Relaxed point defects in SrSiAg2Se4 (I-42m)

Each is one defect in a periodic cell, named by the atoms that it adds and removes. Nearby atoms may have rearranged, and its site needn't be the most stable one. Unless it was free, the lattice is the bulk crystal's, which may come from another functional.

Ag in place of one Se atom (Ag13Se23Si6Sr6, charge -2, atomic moments summing to 0.5 μB), loosely relaxed in r2SCAN:
48
Lattice="-7.1196 0 7.9289 -7.1196 0 -7.9289 -3.5598 -10.6794 -3.9645" pbc="T T T"
Ag -9.215 -9.105 -9.267
Sr -7.147 -6.776 -7.866
Sr -7.156 -0.104 -7.818
Ag -10.152 -7.637 -7.085
Se -12.083 -9.502 -6.665
Se -9.526 -4.927 -6.503
Ag -7.201 -3.763 -5.505
Ag -14.2 -10.539 -5.364
Se -8.368 -8.486 -5.167
Se -12.785 -5.939 -5.21
Se -8.637 -1.624 -5.198
Se -5.705 -5.846 -5.137
Si -7.186 -0.034 -4.262
Si -14.274 -7.043 -3.914
Sr -10.783 -3.571 -3.942
Sr -3.644 -3.467 -3.927
Si -7.022 -7.201 -3.842
Se -5.814 -1.273 -2.784
Se -5.608 -8.482 -2.567
Se -8.368 -5.873 -2.567
Ag -7.218 -3.492 -2.507
Ag -14.071 -3.39 -2.547
Se -13.095 -8.323 -2.433
Ag -3.365 -6.774 -1.662
Ag -10.701 -7.129 -1.559
Ag -3.593 -0.084 -1.529
Se -9.376 -9.355 -1.367
Se -11.997 -4.88 -1.274
Se -9.409 -2.241 -1.3
Se -5.036 -4.777 -1.222
Se -2.24 -2.284 -1.226
Sr -7.166 -0.029 -0.109
Si -10.712 -10.653 -0.044
Si -10.696 -3.547 0.045
Sr -6.927 -7.221 0.1
Si -3.638 -3.551 0.086
Se -12.053 -9.365 1.258
Se -9.35 -4.854 1.329
Se -12.121 -2.316 1.338
Se -5.016 -2.184 1.291
Ag -10.653 -7.145 1.462
Ag -10.779 -0.014 1.458
Ag -3.481 -0.018 1.578
Ag -7.073 -3.685 2.407
Se -8.475 -1.324 2.632
Se -8.573 -8.352 2.79
Se -8.417 -5.477 5.114
Se -5.73 -1.16 5.27

Ag in place of one Sr atom (Ag13Se24Si6Sr5, charge -1), relaxed in r2SCAN:
48
Lattice="-7.1196 0 7.9289 -7.1196 0 -7.9289 -3.5598 -10.6794 -3.9645" pbc="T T T"
Se -9.444 -9.462 -9.346
Sr -7.223 -7.134 -7.966
Se -12.038 -9.302 -6.744
Se -9.427 -4.832 -6.634
Ag -10.621 -7.125 -6.478
Ag -14.042 -10.622 -5.507
Ag -6.874 -10.58 -5.465
Ag -7.129 -3.583 -5.497
Se -12.908 -5.799 -5.3
Se -5.872 -5.835 -5.281
Se -8.517 -8.496 -5.241
Se -8.567 -1.476 -5.084
Sr -10.655 -10.671 -3.975
Si -14.27 -7.09 -4.012
Si -7.235 -7.11 -3.954
Si -7.172 -0.061 -3.996
Sr -3.651 -3.616 -3.931
Sr -10.782 -3.512 -3.933
Se -8.6 -5.724 -2.751
Se -12.929 -8.388 -2.706
Se -15.616 -5.785 -2.707
Se -5.77 -1.262 -2.658
Se -5.919 -8.369 -2.619
Ag -7.089 -3.539 -2.455
Ag -14.278 -3.502 -2.376
Ag -3.594 -7.187 -1.599
Ag -10.667 -7.15 -1.52
Se -2.344 -2.3 -1.374
Se -9.341 -9.414 -1.33
Se -5.002 -4.972 -1.269
Se -12.068 -4.9 -1.25
Se -9.378 -2.279 -1.267
Si -10.729 -10.617 0.015
Sr -7.223 -7.083 -0.045
Si -10.721 -3.58 0.043
Si -3.661 -3.57 -0.049
Ag -12.898 -0.017 -0.002
Se -12.148 -9.216 1.087
Se -4.962 -2.184 1.224
Se -9.367 -4.884 1.335
Se -12.041 -2.268 1.356
Ag -3.25 -0.132 1.399
Ag -10.698 -7.117 1.545
Ag -10.507 -0.043 1.603
Ag -7.059 -3.554 2.482
Se -8.463 -8.426 2.62
Se -8.462 -1.384 2.748
Se -5.877 -1.219 5.358

Sr in place of one Se atom (Ag12Se23Si6Sr7, charge +2), relaxed in r2SCAN:
48
Lattice="-7.1196 0 7.9289 -7.1196 0 -7.9289 -3.5598 -10.6794 -3.9645" pbc="T T T"
Ag -9.982 -8.379 -9.39
Si -10.742 -10.384 -8.153
Sr -7.063 -6.506 -7.857
Se -12.114 -9.172 -6.724
Se -9.469 -4.763 -6.599
Ag -10.738 -7.012 -6.54
Ag -14.334 -10.59 -6.305
Se -8.338 -8.379 -5.42
Ag -7.194 -3.484 -5.367
Se -8.516 -1.226 -5.284
Se -5.743 -5.675 -5.233
Se -13.123 -5.788 -5.038
Sr -10.611 -10.47 -4.075
Si -7.074 -7.067 -3.988
Sr -10.729 -3.423 -4.018
Si -14.475 -7.209 -3.852
Sr -3.56 -3.877 -3.932
Se -8.486 -5.726 -2.791
Se -5.905 -1.117 -2.8
Se -5.723 -8.383 -2.697
Se -13.117 -8.517 -2.542
Se -15.97 -6.142 -2.481
Ag -14.364 -3.708 -2.439
Ag -6.981 -3.523 -2.37
Ag -7.167 -10.574 -2.201
Ag -10.653 -6.936 -1.537
Se -2.307 -2.271 -1.457
Se -12.049 -4.736 -1.352
Se -9.365 -2.102 -1.355
Se -9.407 -9.219 -1.346
Se -4.959 -4.933 -1.27
Ag -3.61 -0.021 -1.077
Sr -14.454 -10.424 -0.417
Si -10.689 -10.607 -0.071
Si -3.678 -3.517 -0.075
Sr -0.138 -0.076 -0.108
Sr -7.135 -6.99 -0.029
Si -10.709 -3.403 -0.02
Ag -10.358 -0.174 0.405
Se -12.079 -9.314 1.22
Se -9.353 -4.778 1.186
Se -4.985 -2.123 1.176
Se -12.034 -2.072 1.328
Ag -10.652 -7.059 1.483
Ag -7.112 -3.519 2.519
Se -8.438 -1.278 2.571
Se -8.602 -8.506 2.685
Se -5.875 -1.32 5.176

Sr in place of one Se atom (Ag12Se23Si6Sr7, charge -2), relaxed in r2SCAN:
48
Lattice="-7.1196 0 7.9289 -7.1196 0 -7.9289 -3.5598 -10.6794 -3.9645" pbc="T T T"
Ag -9.866 -8.489 -9.801
Si -10.903 -10.447 -8.485
Sr -7.385 -0.333 -7.856
Sr -7.368 -6.317 -7.812
Ag -10.314 -7.482 -7.414
Se -12.298 -9.322 -6.943
Se -9.787 -4.898 -6.492
Ag -7.249 -10.671 -5.365
Se -8.363 -8.322 -5.427
Ag -7.23 -3.626 -5.326
Se -13.042 -6.044 -5.185
Se -5.794 -5.756 -5.166
Se -8.772 -1.618 -5.249
Ag -14.134 -9.883 -4.926
Sr -10.674 -10.232 -4.442
Sr -10.958 -3.563 -3.973
Si -7.116 -7.168 -3.913
Sr -3.708 -3.658 -3.936
Si -14.484 -6.861 -3.626
Se -5.871 -0.994 -3.024
Se -5.759 -8.513 -2.662
Se -8.471 -5.819 -2.715
Ag -14.049 -3.23 -2.436
Ag -6.928 -3.366 -2.249
Se -13.139 -7.914 -2.149
Se -9.322 -2.451 -1.567
Se -9.515 -9.402 -1.402
Ag -10.556 -7.016 -1.442
Se -5.025 -4.909 -1.335
Se -2.477 -2.243 -1.261
Se -12.035 -4.835 -1.198
Sr -14.604 -10.282 -0.988
Sr -7.054 -7.052 -0.099
Si -10.622 -3.521 -0.037
Si -3.851 -3.54 0.042
Ag -9.558 -0.917 0.697
Se -5.279 -2.141 1.136
Se -12.092 -9.363 1.275
Se -9.322 -4.881 1.272
Se -12.025 -2.238 1.362
Ag -10.743 -7.091 1.577
Ag -3.645 -0.043 1.58
Ag -7.071 -3.724 2.459
Se -8.5 -1.55 3.066
Se -9.033 -8.215 3.452
Si -7.111 0 4.056
Se -8.531 -5.221 5.352
Se -5.603 -1.038 5.406

Sr in place of one Se atom (Ag12Se23Si6Sr7, charge -1, atomic moments summing to 0.5 μB), loosely relaxed in r2SCAN:
48
Lattice="-7.1196 0 7.9289 -7.1196 0 -7.9289 -3.5598 -10.6794 -3.9645" pbc="T T T"
Ag -9.717 -8.708 -9.766
Si -10.866 -10.566 -8.429
Sr -7.414 -10.193 -8.185
Sr -7.265 -6.325 -7.87
Sr -7.331 -0.381 -7.854
Ag -10.177 -7.444 -7.502
Se -12.141 -9.278 -6.894
Se -9.711 -4.886 -6.549
Ag -14.4 -10.121 -5.925
Se -8.385 -8.424 -5.372
Ag -7.173 -3.621 -5.353
Se -8.763 -1.627 -5.254
Se -13.017 -6.043 -5.17
Se -5.777 -5.77 -5.195
Ag -7.177 -10.66 -4.935
Sr -10.767 -10.545 -4.22
Sr -3.669 -3.673 -3.956
Sr -10.843 -3.6 -3.957
Si -7.095 -7.185 -3.93
Si -14.44 -7.003 -3.699
Se -5.975 -1.156 -2.924
Se -5.703 -8.484 -2.665
Se -8.505 -5.853 -2.737
Ag -14.129 -3.382 -2.6
Se -13.126 -8.215 -2.251
Ag -7.168 -3.515 -2.249
Ag -7.204 -10.655 -2.093
Ag -10.725 -6.994 -1.461
Se -5.04 -4.88 -1.351
Se -9.364 -2.165 -1.388
Se -9.425 -9.26 -1.309
Se -2.459 -2.231 -1.334
Se -12.008 -4.729 -1.2
Sr -7.001 -7.042 -0.096
Si -10.686 -10.613 0.021
Si -3.816 -3.545 0
Si -10.627 -3.403 0.033
Ag -10.312 -0.075 0.618
Se -5.196 -2.158 1.184
Se -9.296 -4.796 1.269
Se -11.981 -9.343 1.391
Se -11.981 -2.099 1.41
Ag -10.617 -7.037 1.67
Ag -7.076 -3.671 2.415
Se -8.509 -1.228 2.711
Se -8.935 -8.386 3.353
Se -8.544 -5.41 5.303
Se -5.704 -1.182 5.268

Sr in place of one Ag atom (Ag11Se24Si6Sr7, charge +1), loosely relaxed in r2SCAN:
48
Lattice="-7.1196 0 7.9289 -7.1196 0 -7.9289 -3.5598 -10.6794 -3.9645" pbc="T T T"
Se -9.171 -9.563 -9.341
Sr -10.681 -7.098 -8.79
Se -11.922 -9.222 -6.784
Se -9.452 -4.984 -6.741
Ag -14.11 -10.574 -5.567
Ag -7.245 -3.596 -5.61
Se -8.358 -8.418 -5.309
Ag -10.659 -7.124 -5.349
Se -13.005 -5.863 -5.344
Se -5.758 -5.731 -5.265
Se -8.465 -1.326 -5.238
Si -14.29 -7.178 -3.979
Si -7.078 -7.061 -3.981
Sr -10.691 -3.49 -3.998
Sr -3.613 -3.478 -3.984
Si -7.047 -0.007 -4.012
Se -12.866 -8.476 -2.761
Se -8.541 -5.789 -2.785
Se -5.793 -1.309 -2.655
Se -5.78 -8.358 -2.629
Se -15.562 -5.829 -2.646
Ag -14.219 -3.561 -2.482
Ag -7.312 -3.486 -2.54
Ag -7.051 -10.632 -2.441
Ag -10.678 -7.167 -1.604
Ag -3.55 -0.042 -1.544
Se -11.967 -4.915 -1.366
Se -5.09 -4.665 -1.355
Se -9.37 -9.396 -1.343
Se -2.204 -2.258 -1.301
Se -9.377 -2.187 -1.298
Sr -13.945 -7.127 -0.021
Sr -7.44 -7.129 -0.02
Si -10.697 -3.565 -0.026
Si -3.621 -3.523 -0.041
Sr -14.231 -0.087 -0.02
Sr -7.126 -0.066 -0.024
Se -12.082 -2.289 1.231
Se -12.007 -9.367 1.289
Se -9.342 -4.847 1.29
Se -4.871 -2.178 1.308
Ag -10.528 -0.138 1.444
Ag -10.692 -7.099 1.519
Ag -7.035 -3.533 2.415
Se -8.533 -8.505 2.702
Se -8.465 -1.377 2.715
Si -7.118 -0.023 3.966
Se -5.754 -1.316 5.245

Si in place of one Se atom (Ag12Se23Si7Sr6, charge -2), loosely relaxed in r2SCAN:
48
Lattice="-7.1196 0 7.9289 -7.1196 0 -7.9289 -3.5598 -10.6794 -3.9645" pbc="T T T"
Sr -10.658 -10.604 -11.726
Si -9.419 -9.182 -9.156
Si -10.731 -10.588 -7.966
Ag -10.076 -7.578 -7.184
Se -12.166 -9.394 -6.597
Se -9.412 -4.932 -6.579
Ag -7.065 -3.583 -5.566
Ag -14.237 -10.651 -5.391
Se -12.859 -5.751 -5.359
Se -5.858 -5.874 -5.251
Se -8.501 -8.541 -5.173
Se -8.514 -1.444 -5.173
Sr -10.762 -10.665 -4.005
Si -14.142 -7.06 -4.035
Sr -10.725 -3.56 -3.986
Si -7.214 -7.156 -3.929
Sr -3.611 -3.469 -3.925
Se -12.735 -8.367 -2.801
Se -8.542 -5.771 -2.691
Se -15.45 -5.7 -2.749
Se -5.862 -8.42 -2.624
Se -5.894 -1.324 -2.635
Ag -7.12 -3.599 -2.496
Ag -14.171 -3.478 -2.458
Ag -14.472 -10.29 -1.912
Ag -3.447 -7.144 -1.906
Ag -10.642 -7.111 -1.475
Ag -3.634 -0.099 -1.526
Se -9.344 -9.389 -1.294
Se -4.867 -4.922 -1.346
Se -9.401 -2.267 -1.264
Se -2.215 -2.272 -1.255
Se -12.033 -4.877 -1.21
Sr -14.149 -7.218 -0.089
Si -10.687 -10.668 0.018
Sr -7.051 -7.15 0.029
Si -3.57 -3.618 0.016
Si -10.717 -3.534 0.084
Se -4.971 -2.239 1.206
Se -12.013 -9.37 1.344
Se -9.376 -4.861 1.368
Se -11.992 -2.153 1.364
Ag -3.447 -0.102 1.524
Ag -10.674 -7.128 1.565
Ag -7.152 -3.516 2.47
Se -8.453 -8.387 2.693
Se -8.526 -1.259 2.699
Se -5.755 -1.267 5.282

Si in place of one Se atom (Ag12Se23Si7Sr6, charge -1, atomic moments summing to 0.5 μB), loosely relaxed in r2SCAN:
48
Lattice="-7.1196 0 7.9289 -7.1196 0 -7.9289 -3.5598 -10.6794 -3.9645" pbc="T T T"
Si -9.474 -9.147 -9.064
Si -10.81 -10.617 -7.921
Sr -7.163 -0.049 -7.879
Ag -10.043 -7.566 -7.081
Se -9.401 -4.93 -6.552
Se -12.167 -9.392 -6.529
Ag -7.095 -3.591 -5.569
Ag -14.272 -10.675 -5.379
Se -12.873 -5.778 -5.309
Se -5.777 -5.832 -5.254
Se -8.521 -1.417 -5.197
Se -8.414 -8.528 -5.15
Si -14.172 -7.085 -3.995
Sr -10.733 -3.568 -3.979
Sr -3.587 -3.48 -3.953
Si -7.1 -7.127 -3.927
Se -12.802 -8.413 -2.733
Se -8.447 -5.794 -2.663
Se -15.509 -5.74 -2.722
Se -5.856 -1.267 -2.669
Se -5.743 -8.446 -2.638
Ag -14.178 -3.517 -2.452
Ag -7.125 -3.538 -2.511
Ag -14.749 -10.24 -2.317
Ag -3.52 -7.068 -1.759
Ag -10.621 -7.104 -1.51
Ag -3.572 -0.09 -1.481
Se -9.332 -9.38 -1.312
Se -4.902 -4.852 -1.304
Se -9.376 -2.261 -1.289
Se -2.205 -2.28 -1.263
Se -12.012 -4.881 -1.247
Sr -14.107 -7.122 -0.078
Sr -7.041 -7.15 0.044
Si -3.558 -3.599 0.044
Sr -7.194 -0.008 -0.008
Si -10.687 -3.541 0.05
Se -4.96 -2.242 1.231
Se -12.02 -9.375 1.28
Se -9.361 -4.875 1.337
Se -11.998 -2.169 1.319
Ag -10.637 -7.158 1.515
Ag -3.519 -0.053 1.588
Ag -7.141 -3.544 2.486
Se -8.479 -8.414 2.727
Se -8.501 -1.298 2.679
Si -7.12 -0.01 3.949
Se -5.763 -1.283 5.271

Si in place of one Ag atom (Ag11Se24Si7Sr6, charge +1), relaxed in r2SCAN:
48
Lattice="-7.1196 0 7.9289 -7.1196 0 -7.9289 -3.5598 -10.6794 -3.9645" pbc="T T T"
Se -9.357 -9.394 -9.305
Si -10.679 -7.146 -9.248
Si -10.691 -10.654 -7.946
Sr -7.096 -7.128 -7.846
Se -11.988 -9.349 -6.589
Ag -10.655 -7.116 -6.635
Se -9.387 -4.857 -6.577
Ag -7.144 -3.496 -5.499
Se -5.769 -5.715 -5.281
Se -8.515 -1.281 -5.242
Se -8.312 -8.47 -5.118
Se -13.034 -5.813 -5.102
Sr -10.726 -3.527 -3.97
Si -14.376 -7.219 -3.89
Si -7.02 -7.013 -3.911
Se -5.715 -1.27 -2.756
Se -12.988 -8.444 -2.575
Se -5.51 -8.242 -2.613
Se -8.412 -5.766 -2.627
Ag -7.096 -10.61 -2.389
Ag -14.264 -3.652 -2.385
Ag -7.16 -3.436 -2.424
Ag -10.66 -7.132 -1.588
Ag -10.665 -0.034 -1.556
Ag -3.464 -0.019 -1.451
Se -4.923 -4.821 -1.398
Se -9.29 -9.353 -1.334
Se -12.072 -4.929 -1.324
Se -9.367 -2.259 -1.313
Se -2.191 -2.289 -1.321
Sr -14.224 -0.069 -0.058
Si -10.727 -3.584 -0.034
Si -3.578 -3.573 -0.022
Sr -7.073 -0.046 -0.019
Sr -7.172 -7.07 0.083
Se -11.995 -9.351 1.218
Se -12.075 -2.228 1.211
Se -4.923 -2.241 1.238
Se -9.385 -4.872 1.283
Ag -10.675 -7.122 1.47
Ag -10.589 -0.102 1.482
Ag -7.084 -3.572 2.515
Se -8.494 -8.53 2.667
Se -8.405 -1.363 2.661
Sr -10.727 -3.468 3.901
Si -7.064 -0.008 3.937
Se -5.761 -1.338 5.228
Se -8.793 -5.983 5.309
